Relaxed surfaces of ZnFe2Se4O16 (P-1)

Miller indices refer to the conventional cell with roughly a = 8.6 Å, b = 8.6 Å, c = 17.4 Å, alpha = 79.9°, beta = 96.0°, gamma = 120.0°. A slab's termination, or an adsorbate's site, needn't be the most stable one. Unless it was free, the lattice is the bulk crystal's, which may come from another functional.

A (001) slab with NO added as an adsorbate (Fe6NO49Se12Zn3, net moment 10.8 μB), relaxed in r2SCAN with the first 52 atoms held:
71
Lattice="8.6054 0 0 4.2993 7.4595 0 0 0 29.4428" pbc="T T F"
O 4.62 2.009 6.082
O 8.441 6.131 6.076
O 11.568 7.394 6.083
Zn 5.342 0.203 6.339
Se 7.94 0.088 7.593
O 0.643 1.087 7.57
Se 4.15 2.513 7.592
O 2.631 3.147 7.568
O 8.459 3.842 7.567
Se 8.248 5.475 7.588
O 5.256 3.586 8.15
O 4.008 6.054 8.149
O 6.77 5.898 8.152
O 6.704 0.782 8.439
O 4.171 1.096 8.437
O 9.469 6.209 8.422
Fe 9.647 2.692 8.751
Fe 5.344 5.18 9.4
Fe 5.347 0.207 9.867
O 2.279 1.795 9.979
O 8.249 2.075 9.979
O 9.808 4.221 9.968
O 6.728 4.276 10.476
O 3.869 4.431 10.473
O 5.431 6.836 10.47
O 5.8 1.793 10.942
O 10.789 6.478 10.94
O 8.044 7.269 10.94
Se 2.231 0.499 10.994
Se 7.152 2.762 10.995
Se 10.951 4.822 10.991
O 1.836 0.987 12.483
O 7.774 2.857 12.485
O 10.721 4.232 12.478
Zn 9.647 2.695 13.471
O 8.572 1.158 14.464
O 2.914 2.533 14.458
O 8.852 4.403 14.459
Se 3.536 2.628 15.947
Se 8.458 4.891 15.949
Se 8.343 0.568 15.952
O 4.888 3.597 16.001
O 6.943 5.58 16.003
O 4.198 6.372 16.003
O 6.819 0.959 16.47
O 3.96 1.114 16.467
O 9.557 6.014 16.473
O 0.88 1.169 16.974
O 2.439 3.315 16.964
O 8.409 3.595 16.963
Fe 5.341 5.183 17.076
Fe 5.344 0.21 17.543
Fe 9.647 2.699 18.183
O 6.522 4.305 18.532
O 3.987 4.611 18.519
O 5.52 6.641 18.546
O 5.439 1.803 18.81
O 10.974 6.799 18.816
O 8.224 6.963 18.816
O 2.223 1.557 19.392
O 8.065 2.243 19.389
Se 6.548 2.876 19.357
O 10.041 4.303 19.384
Se 11.349 5.301 19.359
Se 6.743 7.387 19.37
Zn 5.346 5.185 20.546
O 6.067 3.372 20.871
O 3.421 5.449 20.87
O 6.547 6.717 20.882
N 4.547 0.852 21.71
O 5.403 0.131 21.868
